Relaxed point defects in BaCuSeF (P4/nmm)

Each is one defect in a periodic cell, named by the atoms that it adds and removes. Nearby atoms may have rearranged, and its site needn't be the most stable one. Unless it was free, the lattice is the bulk crystal's, which may come from another functional.

Ba in place of one F atom (Ba17Cu16F15Se16, charge +2, atomic moments summing to 0.5 μB), loosely relaxed in r2SCAN:
64
Lattice="-8.4426 -8.4426 0 8.4426 -8.4426 0 0 -8.4426 9.1717" pbc="T T T"
Cu 1.161 -13.682 0.001
Cu 1.053 -9.335 0.03
Cu 5.312 -9.349 0.002
Cu 3.184 -7.416 0
Cu 1.048 -5.369 0.023
Cu 5.313 -5.368 0.004
Cu -3.266 -5.199 0.013
Cu 3.141 -11.878 0.065
Cu -5.305 -11.385 0.074
Se -1.119 -13.689 1.347
Se -0.967 -9.592 1.337
Se 3.18 -9.571 1.278
Se 7.329 -9.549 1.332
Se 3.181 -5.225 1.274
Se -0.961 -5.203 1.353
Se 3.17 -13.828 1.526
Se -5.266 -9.421 1.532
Ba -2.769 -7.396 2.489
Ba 0.669 -15.84 2.566
Ba -3.216 -15.831 2.992
Ba -7.354 -11.576 3.049
Ba -3.192 -11.593 3.048
Ba 1.087 -11.648 3.048
Ba 5.25 -11.631 3.048
Ba 1.117 -7.386 2.991
F -1.073 -15.832 4.527
F -1.054 -7.387 4.485
F -1.052 -20.036 4.581
F -3.173 -17.932 4.588
F 1.31 -17.679 4.591
Ba 3.235 -15.824 4.585
F 1.307 -13.978 4.589
F 5.05 -13.939 4.569
F -3.175 -13.729 4.588
F -1.052 -11.62 4.581
F 1.06 -9.493 4.577
F -3.394 -9.275 4.571
F 3.168 -7.386 4.581
F 1.061 -5.281 4.58
F -5.278 -11.619 4.66
F 3.165 -11.594 4.656
Ba -1.033 -17.911 6.132
Ba -1.035 -13.745 6.128
Ba 7.352 -13.744 6.096
Ba -1.091 -9.469 6.098
Ba -5.282 -13.774 6.177
Ba 3.16 -9.438 6.176
Ba 3.142 -18.316 6.623
Ba 3.142 -13.332 6.62
Se 1.148 -15.813 7.64
Se 5.182 -15.816 7.622
Se 0.982 -20.12 7.82
Se -3.132 -19.972 7.816
Se -3.123 -11.671 7.809
Se 0.987 -11.517 7.824
Se -7.455 -15.812 7.863
Se -3.098 -15.815 7.926
Cu -5.311 -15.866 9.145
Cu -0.785 -15.854 9.114
Cu 7.152 -15.857 9.083
Cu -1.082 -20.106 9.159
Cu -3.27 -17.974 9.169
Cu -7.271 -17.925 9.163
Cu -1.083 -11.614 9.157

Ba in place of one Se atom (Ba17Cu16F16Se15, charge +2), relaxed in r2SCAN:
64
Lattice="-8.4426 -8.4426 0 8.4426 -8.4426 0 0 -8.4426 9.1717" pbc="T T T"
Cu 1.052 -13.534 0.031
Cu -0.921 -11.701 0.044
Cu 3.038 -11.701 0.041
Cu -5.061 -7.415 0.035
Cu 7.177 -7.413 0.032
Cu -0.917 -3.128 0.044
Cu 3.031 -3.123 0.04
Cu 1.038 -1.215 0.02
Cu -3.235 -9.37 0.057
Cu 5.331 -9.33 0.079
Cu -3.236 -5.39 0.081
Cu 5.327 -5.397 0.072
Se -1.05 -9.491 1.31
Se 3.162 -9.503 1.324
Se -1.051 -5.301 1.331
Se 3.162 -5.287 1.344
Se -1.035 -13.752 1.431
Se 3.142 -13.751 1.433
Se -5.299 -9.501 1.425
Se 7.401 -9.504 1.432
Ba 1.061 -15.839 2.758
Ba -3.16 -11.61 2.887
Ba 5.271 -11.612 2.887
Ba 1.056 -7.399 3.035
Ba -3.192 -15.837 3.061
Ba -7.386 -11.644 3.069
Ba 1.054 -11.586 3.06
Ba -3.138 -7.4 3.056
F 5.354 -13.685 4.545
F -5.289 -15.837 4.627
F -7.388 -13.741 4.636
F -3.244 -13.686 4.557
F -5.233 -11.688 4.567
F 7.348 -11.689 4.564
F -1.092 -11.532 4.559
F 3.205 -11.531 4.558
F -3.092 -9.541 4.556
F 1.052 -9.493 4.635
F 5.201 -9.537 4.565
F -1.047 -7.394 4.625
F 1.057 -17.901 4.787
F -1.008 -15.832 4.777
F 3.115 -15.834 4.771
F 1.057 -13.759 4.779
Ba -1.33 -18.219 6.219
Ba 3.441 -18.209 6.214
Ba -5.318 -13.775 6.218
Ba 7.425 -13.777 6.213
Ba -1.337 -13.439 6.207
Ba 3.447 -13.447 6.195
Ba 3.118 -9.451 6.218
Ba -1.014 -9.449 6.215
Ba 1.047 -15.826 6.297
Se 1.058 -11.718 7.745
Se 1.058 -19.922 7.759
Se -3.019 -15.822 7.767
Se 5.128 -15.818 7.755
Se -3.165 -20.062 7.98
Se -7.388 -15.825 7.984
Se -3.159 -11.601 7.993
Cu 1.063 -17.653 9.09
Cu 1.064 -13.96 9.076
Cu -0.545 -15.814 9.162
Cu 2.677 -15.816 9.162

Ba in place of one Se atom (Ba17Cu16F16Se15, charge +4), relaxed in r2SCAN:
64
Lattice="-8.4426 -8.4426 0 8.4426 -8.4426 0 0 -8.4426 9.1717" pbc="T T T"
Cu 1.048 -13.684 0.013
Cu 1.046 -1.052 0.001
Cu 1.046 -10.309 0.238
Cu -1.875 -7.395 0.238
Cu 3.983 -7.399 0.25
Cu 1.051 -4.471 0.244
Se -0.987 -9.419 1.209
Se 3.09 -9.429 1.216
Se -0.984 -5.352 1.206
Se 3.093 -5.351 1.208
Se -1.019 -13.784 1.433
Se 3.122 -13.78 1.434
Se -5.324 -9.466 1.427
Se 7.432 -9.466 1.436
Ba -3.166 -11.606 2.86
Ba 5.279 -11.611 2.863
Ba -3.078 -15.832 3.132
Ba 1.062 -15.837 3.109
Ba 1.059 -11.7 3.132
Ba -7.384 -11.523 3.129
Ba -3.256 -7.391 3.13
Ba 1.059 -7.392 3.128
F -3.194 -13.659 4.507
F 5.306 -13.664 4.508
F -5.215 -11.637 4.512
F -1.112 -11.582 4.503
F 3.228 -11.583 4.506
F 7.331 -11.639 4.511
F -3.136 -9.558 4.508
F 5.25 -9.56 4.509
F 1.057 -9.529 4.554
F -1.081 -7.389 4.553
F 3.192 -7.388 4.556
F 1.057 -5.253 4.554
F 1.056 -17.893 4.805
F -1.002 -15.83 4.802
F 3.118 -15.831 4.801
F 1.055 -13.772 4.8
Ba -1.214 -18.096 6.108
Ba 3.326 -18.093 6.104
Ba -5.289 -13.734 6.104
Ba 7.4 -13.735 6.102
Ba -1.211 -13.56 6.104
Ba 3.321 -13.565 6.1
Ba -1.039 -9.489 6.101
Ba 3.15 -9.49 6.103
Se 1.054 -20.128 7.575
Se -3.246 -15.819 7.565
Se 5.352 -15.826 7.574
Se 1.058 -11.537 7.574
Se -7.389 -15.821 7.786
Se -3.163 -20.047 7.878
Se -3.169 -11.601 7.881
Ba 1.057 -15.824 8.558
Cu -2.975 -22.188 9.143
Cu -0.994 -20.31 9.107
Cu 3.106 -20.298 9.114
Cu -5.331 -19.857 9.117
Cu -3.379 -17.888 9.14
Cu 5.481 -17.887 9.14
Cu -5.249 -15.861 9.132
Cu 7.37 -15.865 9.133
Cu -0.996 -11.399 9.108
Cu -3.365 -13.74 9.154

Ba in place of one Se atom (Ba17Cu16F16Se15, charge -2, atomic moments summing to 1 μB), loosely relaxed in r2SCAN:
64
Lattice="-8.4426 -8.4426 0 8.4426 -8.4426 0 0 -8.4426 9.1717" pbc="T T T"
Cu 1.017 -13.668 0.004
Cu -7.321 -9.535 0.02
Cu -3.177 -13.713 0.059
Cu 2.968 -11.769 0.056
Cu -1.01 -11.637 0.055
Cu -3.158 -9.41 0.076
Cu 5.351 -9.314 0.101
Cu -3.19 -5.446 0.098
Cu 3.097 -3.191 0.05
Cu -0.862 -3.062 0.051
Se 3.18 -9.607 1.273
Se -1.051 -5.207 1.314
Se 3.149 -13.798 1.437
Se 7.418 -9.45 1.443
Se -1.055 -13.729 1.456
Se -1.185 -9.617 1.531
Se -5.273 -9.51 1.47
Se 3.3 -5.165 1.559
Ba 1.057 -15.826 2.799
Ba 5.277 -11.606 2.877
Ba 1.053 -7.397 2.866
Ba -3.171 -15.819 3.034
Ba -7.37 -11.627 3.027
Ba 1.037 -11.583 3.006
Ba -3.149 -7.408 3.045
Ba -3.159 -11.596 3.112
F 1.005 -17.928 4.542
F 5.322 -13.681 4.545
F 7.361 -11.696 4.536
F 3.185 -11.52 4.52
F 5.224 -9.533 4.549
F 3.174 -15.796 4.611
F 1.067 -13.713 4.555
F 1.046 -9.456 4.559
F -1.013 -7.396 4.567
F 3.127 -7.388 4.558
F 1.058 -5.331 4.563
F -1.074 -15.832 4.656
F -3.189 -13.735 4.677
F -5.289 -11.606 4.697
F -1.038 -11.593 4.677
F -3.157 -9.475 4.698
Ba -1.228 -18.178 6.218
Ba 1.083 -15.84 6.221
Ba -5.336 -13.768 6.22
Ba 7.419 -13.769 6.177
Ba 3.328 -13.477 6.201
Ba -0.998 -9.455 6.22
Ba 3.12 -9.45 6.173
Ba -1.238 -13.544 6.417
Ba 3.355 -18.117 6.484
Se 0.994 -20.135 7.751
Se -3.235 -15.861 7.765
Se 5.328 -15.773 7.773
Se 1.104 -11.513 7.752
Se -3.18 -20.032 7.875
Se -7.394 -15.831 7.87
Se -3.159 -11.621 7.996
Cu -0.942 -16.391 8.809
Cu 3.066 -15.239 8.838
Cu 1.393 -17.006 8.949
Cu 0.72 -14.622 8.928
Cu -5.235 -15.935 9.163
Cu 7.331 -15.793 9.158

Ba in place of one Se atom (Ba17Cu16F16Se15, charge -4), loosely relaxed in r2SCAN:
64
Lattice="-8.4426 -8.4426 0 8.4426 -8.4426 0 0 -8.4426 9.1717" pbc="T T T"
Cu 1.099 -13.724 0.026
Cu -7.357 -9.443 0.009
Cu 7.355 -7.419 0.007
Cu -3.165 -13.772 0.087
Cu -0.967 -11.62 0.068
Cu 3.023 -11.599 0.091
Cu -3.109 -9.447 0.097
Cu 5.267 -9.385 0.091
Cu -3.115 -5.285 0.113
Cu 3.021 -3.255 0.065
Cu -0.971 -3.226 0.081
Se -1.022 -13.747 1.436
Se 3.168 -13.738 1.447
Se -5.277 -9.514 1.433
Se 7.419 -9.5 1.437
Se -1.109 -9.607 1.531
Se 3.262 -9.592 1.525
Se 3.265 -5.194 1.548
Se -1.113 -5.182 1.564
Ba 1.062 -15.838 2.849
Ba 1.069 -7.39 2.807
Ba -3.18 -15.831 3.029
Ba -3.142 -7.393 3.003
Ba -7.373 -11.637 3.052
Ba -3.149 -11.623 3.058
Ba 1.066 -11.59 3.053
Ba 5.281 -11.594 3.062
F 1.067 -17.938 4.534
F -1.064 -15.841 4.547
F 3.177 -15.84 4.536
F 1.063 -13.726 4.519
F -1.047 -20.07 4.648
F -3.201 -17.921 4.648
F -3.189 -13.739 4.644
F 5.293 -13.728 4.62
F -5.268 -11.651 4.644
F -3.14 -9.492 4.621
F 1.053 -9.437 4.593
F -1.015 -7.391 4.57
F 3.127 -7.391 4.582
F 1.055 -5.339 4.593
F -1.046 -11.587 4.656
F 3.168 -11.565 4.654
Ba -5.295 -13.765 6.242
Ba 7.396 -13.752 6.223
Ba -1.044 -9.461 6.234
Ba 1.052 -15.818 6.332
Ba 3.14 -9.449 6.254
Ba -1.222 -18.077 6.398
Ba 3.306 -18.09 6.359
Ba -1.221 -13.575 6.412
Ba 3.3 -13.566 6.372
Se 1.043 -20.178 7.78
Se -7.444 -15.813 7.789
Se 5.331 -15.815 7.835
Se 1.037 -11.477 7.805
Se -3.179 -20.06 7.93
Se -3.284 -15.82 7.926
Se -3.183 -11.586 7.944
Cu -0.606 -15.851 8.741
Cu 2.765 -15.842 8.743
Cu 1.084 -17.647 8.753
Cu 1.076 -14.036 8.771
Cu -5.409 -15.867 9.154

Ba in place of one Se atom (Ba17Cu16F16Se15, charge +1, atomic moments summing to 0.5 μB), loosely relaxed in r2SCAN:
64
Lattice="-8.4426 -8.4426 0 8.4426 -8.4426 0 0 -8.4426 9.1717" pbc="T T T"
Cu 1.048 -13.547 0.04
Cu 1.043 -1.214 0.038
Cu -3.106 -13.826 0.084
Cu -0.924 -11.696 0.057
Cu 3.034 -11.696 0.058
Cu -3.224 -9.318 0.098
Cu 5.333 -9.324 0.093
Cu -3.23 -5.387 0.091
Cu -0.918 -3.15 0.075
Cu 3.029 -3.13 0.06
Se -1.053 -9.493 1.324
Se 3.176 -9.498 1.333
Se -1.033 -13.744 1.449
Se 3.138 -13.745 1.448
Se -5.307 -9.501 1.444
Se 7.41 -9.509 1.45
Se -1.058 -5.299 1.351
Se 3.175 -5.283 1.351
Ba 1.057 -15.836 2.782
Ba -3.165 -11.61 2.924
Ba 5.278 -11.61 2.925
Ba -3.209 -15.832 3.046
Ba 1.059 -7.396 2.971
Ba -7.387 -11.64 3.079
Ba 1.054 -11.59 3.074
Ba -3.126 -7.391 3.054
F -3.253 -13.692 4.571
F 5.358 -13.691 4.572
F -5.242 -11.665 4.593
F 7.353 -11.667 4.593
F -1.091 -11.554 4.586
F 3.201 -11.556 4.588
F -3.084 -9.532 4.571
F 1.052 -9.477 4.619
F 5.189 -9.529 4.569
F -1.021 -7.394 4.613
F 3.131 -7.392 4.613
F 1.053 -5.312 4.618
F -1.072 -15.838 4.741
F 3.176 -15.838 4.739
F 1.053 -17.914 4.766
F 1.053 -13.741 4.756
Ba -5.325 -13.766 6.21
Ba 7.431 -13.766 6.209
Ba -1.35 -13.489 6.247
Ba 3.451 -13.491 6.249
Ba -1.014 -9.463 6.214
Ba 3.119 -9.461 6.212
Ba -1.361 -18.176 6.254
Ba 3.464 -18.176 6.256
Ba 1.054 -15.827 6.278
Se 1.051 -19.962 7.754
Se -3.168 -15.815 7.76
Se 5.275 -15.815 7.766
Se 1.052 -11.723 7.757
Se -3.172 -20.038 7.994
Se -7.39 -15.841 7.958
Se -3.161 -11.596 7.998
Cu 1.072 -17.691 9.009
Cu -0.524 -15.817 9.033
Cu 2.677 -15.811 9.018
Cu 1.063 -13.958 9.03
Cu -5.148 -15.86 9.163
Cu 7.264 -15.862 9.165

Ba in place of one Se atom (Ba17Cu16F16Se15, charge +3, atomic moments summing to 0.5 μB), loosely relaxed in r2SCAN:
64
Lattice="-8.4426 -8.4426 0 8.4426 -8.4426 0 0 -8.4426 9.1717" pbc="T T T"
Cu -7.393 -9.441 0.011
Cu -3.364 -5.321 0.006
Cu 1.054 -10.198 0.128
Cu 1.054 -4.599 0.104
Cu -1.806 -7.392 0.221
Cu 3.913 -7.396 0.227
Se -1.007 -9.461 1.189
Se 3.118 -9.468 1.201
Se -1.001 -5.326 1.199
Se 3.114 -5.324 1.202
Se -1.008 -13.799 1.452
Se 3.111 -13.796 1.452
Se -5.328 -9.452 1.455
Se 7.438 -9.452 1.456
Ba -3.163 -11.608 2.871
Ba 5.279 -11.611 2.873
Ba -3.071 -15.835 3.146
Ba 1.057 -15.834 3.141
Ba 1.056 -11.673 3.087
Ba -7.385 -11.554 3.084
Ba -3.26 -7.392 3.146
Ba 1.059 -7.387 3.06
F -3.17 -13.662 4.53
F 5.28 -13.663 4.531
F -5.225 -11.643 4.513
F -1.101 -11.575 4.51
F 3.216 -11.575 4.512
F 7.342 -11.644 4.513
F -3.16 -9.557 4.532
F 5.27 -9.557 4.533
F 1.057 -9.508 4.534
F -1.072 -7.387 4.529
F 3.185 -7.387 4.532
F 1.057 -5.268 4.54
F 1.056 -17.92 4.787
F 1.055 -13.743 4.783
F -0.982 -15.829 4.851
F 3.094 -15.829 4.852
Ba -1.182 -18.113 6.142
Ba 3.294 -18.113 6.143
Ba -5.288 -13.753 6.099
Ba 7.398 -13.754 6.097
Ba -1.179 -13.542 6.147
Ba 3.287 -13.544 6.148
Ba -1.041 -9.463 6.098
Ba 3.149 -9.462 6.101
Se 1.054 -20.226 7.596
Se -3.258 -15.82 7.573
Se 5.369 -15.823 7.579
Se 1.055 -11.415 7.609
Se -7.387 -15.826 7.77
Se -3.159 -20.037 7.895
Se -3.173 -11.595 7.897
Ba 1.053 -15.849 8.374
Cu -0.975 -20.304 9.126
Cu 3.085 -20.301 9.126
Cu -5.347 -19.862 9.135
Cu -5.271 -15.862 9.137
Cu 7.384 -15.863 9.135
Cu -0.985 -11.42 9.136
Cu -2.977 -22.207 9.17
Cu 1.046 -22.184 9.164
Cu -3.376 -17.853 9.17
Cu 5.484 -17.857 9.168

Ba in place of one Se atom (Ba17Cu16F16Se15, charge -1, atomic moments summing to 0.5 μB), loosely relaxed in r2SCAN:
64
Lattice="-8.4426 -8.4426 0 8.4426 -8.4426 0 0 -8.4426 9.1717" pbc="T T T"
Cu 1.054 -13.82 0.019
Cu -5.222 -7.409 0.014
Cu 1.063 -1.311 0.023
Cu -3.164 -13.75 0.094
Cu 3.034 -11.774 0.082
Cu -1.04 -11.689 0.071
Cu -3.196 -9.371 0.075
Cu 5.306 -9.251 0.115
Cu -3.168 -5.449 0.109
Cu -0.886 -3.162 0.067
Cu 3.041 -3.207 0.072
Se 3.145 -9.564 1.213
Se -1.167 -9.567 1.408
Se -5.314 -9.512 1.426
Se 7.416 -9.482 1.406
Se -1.082 -5.234 1.428
Se -1.05 -13.762 1.48
Se 3.16 -13.797 1.481
Se 3.267 -5.185 1.553
Ba 1.057 -15.85 2.774
Ba 5.294 -11.563 2.891
Ba 1.047 -7.415 2.866
Ba -3.194 -15.847 3.042
Ba -3.18 -11.569 3.033
Ba 1.033 -11.567 2.951
Ba -3.134 -7.435 3.046
Ba -7.38 -11.605 3.089
F 1.091 -13.673 4.525
F 5.396 -13.679 4.513
F 3.187 -11.509 4.494
F -3.262 -13.71 4.614
F -1.063 -11.584 4.607
F 7.377 -11.645 4.606
F 1.044 -9.491 4.565
F 5.255 -9.525 4.619
F -1.006 -7.431 4.577
F 3.116 -7.426 4.569
F 1.057 -5.341 4.551
F 1.051 -17.874 4.735
F -1.095 -15.817 4.698
F 3.202 -15.818 4.68
F -5.285 -11.616 4.694
F -3.159 -9.503 4.698
Ba 3.449 -13.48 6.114
Ba 1.065 -15.676 6.165
Ba -5.367 -13.796 6.207
Ba 7.46 -13.79 6.178
Ba -1.001 -9.488 6.205
Ba 3.115 -9.483 6.178
Ba -1.21 -18.171 6.347
Ba -1.366 -13.531 6.284
Ba 3.327 -18.136 6.468
Se -3.247 -15.842 7.743
Se 5.375 -15.772 7.743
Se 1.064 -11.799 7.738
Se 1.009 -20.214 7.842
Se -3.205 -20.053 7.916
Se -7.373 -15.97 7.885
Se -3.151 -11.63 8.01
Cu -0.941 -16.034 8.803
Cu 3.134 -15.233 8.772
Cu 1.329 -16.817 8.854
Cu 0.854 -14.346 8.926
Cu -1.084 -24.22 9.166

Ba in place of one Se atom (Ba17Cu16F16Se15, charge -3, atomic moments summing to 0.6 μB), loosely relaxed in r2SCAN:
64
Lattice="-8.4426 -8.4426 0 8.4426 -8.4426 0 0 -8.4426 9.1717" pbc="T T T"
Cu -3.174 -13.692 0.035
Cu 1.036 -13.678 0.008
Cu -3.094 -9.519 0.044
Cu -0.863 -3.065 0.046
Cu 2.954 -11.745 0.055
Cu -1.063 -11.588 0.062
Cu 5.35 -9.294 0.071
Cu -3.208 -5.402 0.068
Cu 3.105 -3.2 0.056
Se 3.182 -9.574 1.293
Se -1.041 -5.198 1.322
Se 3.161 -13.784 1.422
Se -1.053 -13.714 1.433
Se 7.428 -9.449 1.408
Se -5.246 -9.521 1.451
Se -1.178 -9.613 1.593
Se 3.322 -5.158 1.581
Ba 1.062 -15.831 2.799
Ba 5.282 -11.601 2.87
Ba 1.069 -7.384 2.878
Ba -3.173 -15.814 3.03
Ba -7.361 -11.636 3.017
Ba 1.046 -11.588 3.011
Ba -3.155 -7.402 3.031
Ba -3.156 -11.61 3.159
F 1 -17.925 4.497
F 3.147 -15.818 4.546
F 1.086 -13.738 4.495
F 5.305 -13.681 4.53
F 7.366 -11.685 4.512
F 3.196 -11.529 4.517
F 5.234 -9.529 4.532
F -1.052 -15.842 4.57
F 1.047 -9.454 4.57
F -1.016 -7.396 4.566
F 3.137 -7.382 4.569
F 1.064 -5.322 4.575
F -3.172 -13.753 4.699
F -5.297 -11.603 4.7
F -1.023 -11.619 4.701
F -3.169 -9.47 4.702
Ba -1.194 -18.139 6.218
Ba -5.313 -13.75 6.25
Ba 7.398 -13.749 6.17
Ba 3.281 -13.515 6.223
Ba -1.026 -9.473 6.246
Ba 3.142 -9.458 6.185
Ba 1.059 -15.826 6.277
Ba 3.337 -18.108 6.519
Ba -1.234 -13.576 6.505
Se 0.972 -20.146 7.759
Se -3.183 -20.046 7.834
Se -3.261 -15.895 7.833
Se -7.423 -15.819 7.837
Se 5.325 -15.758 7.771
Se 1.113 -11.512 7.755
Se -3.17 -11.605 7.991
Cu -0.933 -16.422 8.838
Cu 1.393 -17.018 8.947
Cu 3.072 -15.235 8.858
Cu 0.737 -14.619 8.955
Cu -7.28 -17.961 9.153
Cu -5.329 -15.935 9.152
Cu 7.316 -15.787 9.158

Ba in place of one Cu atom (Ba17Cu15F16Se16, charge +1), loosely relaxed in r2SCAN:
64
Lattice="-8.4426 -8.4426 0 8.4426 -8.4426 0 0 -8.4426 9.1717" pbc="T T T"
Cu -2.971 -9.679 0.011
Cu 1.134 -9.397 0.016
Cu 5.206 -9.396 0.023
Cu -0.734 -7.414 0.036
Cu 7.183 -7.418 0.013
Ba -5.34 -7.348 0.02
Cu 1.134 -5.335 0.003
Cu 5.21 -5.318 0.01
Cu 0.882 -1.325 0.025
Cu 0.912 -13.31 0.136
Cu -3.017 -4.955 0.082
Se -1.074 -13.76 1.378
Se -5.27 -9.856 1.419
Se -0.99 -9.508 1.401
Se 7.353 -9.499 1.388
Se -1.01 -5.306 1.384
Se 3.191 -13.307 1.498
Se 3.168 -9.423 1.472
Se 3.169 -5.377 1.455
Ba 0.978 -15.838 3.045
Ba -7.407 -11.666 3.017
Ba -3.14 -11.671 3.011
Ba 5.324 -11.522 3.049
Ba -3.083 -7.392 3
Ba -3.17 -15.841 3.059
Ba 1.024 -11.532 3.06
Ba 1.06 -7.396 3.081
F 1.06 -17.947 4.529
F 3.174 -15.823 4.45
F 1.053 -13.72 4.54
F 5.279 -13.717 4.516
F -3.178 -9.502 4.5
F -1.041 -20.052 4.598
F -3.163 -17.923 4.645
F -1.037 -15.833 4.581
F -7.396 -13.723 4.629
F -3.162 -13.735 4.628
F -5.272 -11.635 4.576
F -1.067 -11.637 4.592
F 3.175 -11.578 4.594
F 1.05 -9.493 4.643
F -1.1 -7.389 4.569
F -5.27 -15.834 4.673
Ba -1.008 -17.952 6.146
Ba 3.177 -17.912 6.076
Ba -5.279 -13.661 6.123
Ba 3.177 -13.737 6.093
Ba -1.133 -9.528 6.124
Ba -1.017 -13.724 6.166
Ba 7.327 -13.713 6.154
Ba 3.165 -9.555 6.155
Se -7.736 -15.887 7.606
Se 1.07 -19.977 7.732
Se 1.151 -15.826 7.684
Se 5.206 -15.82 7.714
Se 1.066 -11.677 7.737
Se -3.185 -11.542 7.746
Se -3.178 -20.097 7.76
Se -2.823 -15.883 7.752
Cu 3.164 -19.748 9.087
Cu 3.16 -11.908 9.122
Cu -1.047 -11.635 9.148
Cu -1.082 -20.055 9.154
Cu 3.168 -15.864 9.152

Cu in place of one F atom (Ba16Cu17F15Se16, charge +2), relaxed in r2SCAN:
64
Lattice="-8.4426 -8.4426 0 8.4426 -8.4426 0 0 -8.4426 9.1717" pbc="T T T"
Cu -0.971 -11.633 0.011
Cu 5.312 -9.371 0.024
Cu 5.302 -5.352 0.019
Cu -0.977 -3.199 0.016
Cu 1.055 -9.674 0.089
Cu 3.427 -7.411 0.094
Cu 1.057 -5.024 0.103
Se 3.182 -13.763 1.374
Se -1.069 -13.712 1.357
Se -5.266 -9.491 1.374
Se -1.045 -9.513 1.375
Se 3.188 -9.538 1.356
Se 7.384 -9.534 1.359
Se -1.046 -5.3 1.366
Se 3.185 -5.268 1.365
Ba 0.981 -15.834 2.571
Ba -3.073 -7.391 2.915
Ba 1.086 -11.661 3.047
Ba -3.17 -11.594 2.993
Ba 5.273 -11.632 2.991
Ba 1.092 -7.393 2.951
Ba -3.124 -15.831 3.056
Ba -7.358 -11.561 3.05
F 1.065 -9.508 4.544
F -1.031 -7.388 4.533
F 1.064 -5.271 4.544
F -1.043 -20.034 4.572
F -3.144 -17.953 4.58
F 1.257 -17.58 4.593
F -0.891 -15.828 4.622
F 1.261 -14.069 4.582
F 5.19 -13.808 4.58
F -3.144 -13.709 4.582
F -5.272 -11.578 4.605
F -1.042 -11.624 4.571
F 3.172 -11.636 4.603
F -3.253 -9.411 4.58
F 3.181 -7.386 4.557
Cu 1.014 -15.817 5.735
Ba -5.286 -13.733 6.134
Ba 7.399 -13.734 6.117
Ba -1.046 -9.48 6.115
Ba 3.159 -9.48 6.133
Ba -1.126 -18.014 6.22
Ba -1.126 -13.638 6.22
Ba 3.249 -18.079 6.335
Ba 3.249 -13.57 6.335
Se 1.053 -20.051 7.704
Se -3.158 -15.817 7.705
Se 5.281 -15.816 7.659
Se 1.051 -11.573 7.701
Se -7.409 -15.812 7.848
Se -3.144 -11.602 7.844
Se -3.15 -20.035 7.852
Se 1.113 -15.807 7.994
Cu 1.071 -22.046 9.138
Cu -5.201 -15.872 9.074
Cu 7.26 -15.863 9.126
Cu 1.069 -9.554 9.12
Cu 3.111 -20.148 9.158
Cu -3.184 -17.873 9.166
Cu -1.185 -15.867 9.159
Cu -3.187 -13.735 9.16
Cu 3.108 -11.577 9.166

Cu in place of one F atom (Ba16Cu17F15Se16, charge +1, atomic moments summing to 0.5 μB), relaxed in r2SCAN:
64
Lattice="-8.4426 -8.4426 0 8.4426 -8.4426 0 0 -8.4426 9.1717" pbc="T T T"
Cu 3.146 -11.707 0.021
Cu -5.303 -11.576 0.025
Cu -3.186 -9.382 0.023
Cu -1.265 -7.415 0.046
Cu 3.34 -7.42 0.007
Cu -3.177 -5.316 0.009
Cu 1.039 -9.623 0.051
Cu 1.049 -5.068 0.072
Se -1.06 -13.711 1.335
Se 3.183 -9.524 1.346
Se 7.395 -9.538 1.33
Se 3.184 -5.288 1.35
Se 3.179 -13.765 1.404
Se -5.269 -9.489 1.411
Se -1.057 -9.498 1.4
Se -1.055 -5.312 1.4
Ba 0.953 -15.837 2.745
Ba -3.13 -15.833 3.019
Ba -7.379 -11.596 3.027
Ba -3.148 -11.621 2.973
Ba 1.066 -11.628 3.023
Ba 5.294 -11.607 2.972
Ba -3.158 -7.389 3.034
Ba 1.075 -7.392 2.965
F -3.145 -17.941 4.573
F 1.084 -17.899 4.587
F -0.969 -15.832 4.586
F 1.087 -13.764 4.592
F -3.146 -13.723 4.574
F 5.239 -13.733 4.583
F -5.253 -11.649 4.555
F -1.051 -11.612 4.577
F 3.19 -11.568 4.554
F 7.388 -11.605 4.578
F -3.203 -9.487 4.583
F 1.065 -9.493 4.565
F -1.042 -7.388 4.563
F 3.181 -7.387 4.551
F 1.064 -5.284 4.565
Cu 1.571 -15.83 5.702
Ba -5.274 -13.742 6.143
Ba 7.403 -13.719 6.141
Ba -1.04 -9.495 6.141
Ba 3.173 -9.471 6.141
Ba -1.068 -17.962 6.17
Ba -1.066 -13.694 6.167
Ba 3.256 -18.151 6.272
Ba 3.254 -13.503 6.275
Se 1.071 -20.062 7.748
Se -3.197 -15.813 7.718
Se 5.27 -15.815 7.659
Se 1.069 -11.56 7.747
Se -3.138 -19.995 7.849
Se -7.412 -15.81 7.816
Se -3.131 -11.636 7.841
Se 1.02 -15.808 7.961
Cu -7.338 -17.938 9.145
Cu -5.263 -15.872 9.128
Cu 7.262 -15.863 9.132
Cu 5.293 -13.763 9.149
Cu 1.09 -22.094 9.16
Cu -0.987 -20.017 9.153
Cu 5.301 -17.831 9.16
Cu -0.989 -11.71 9.155
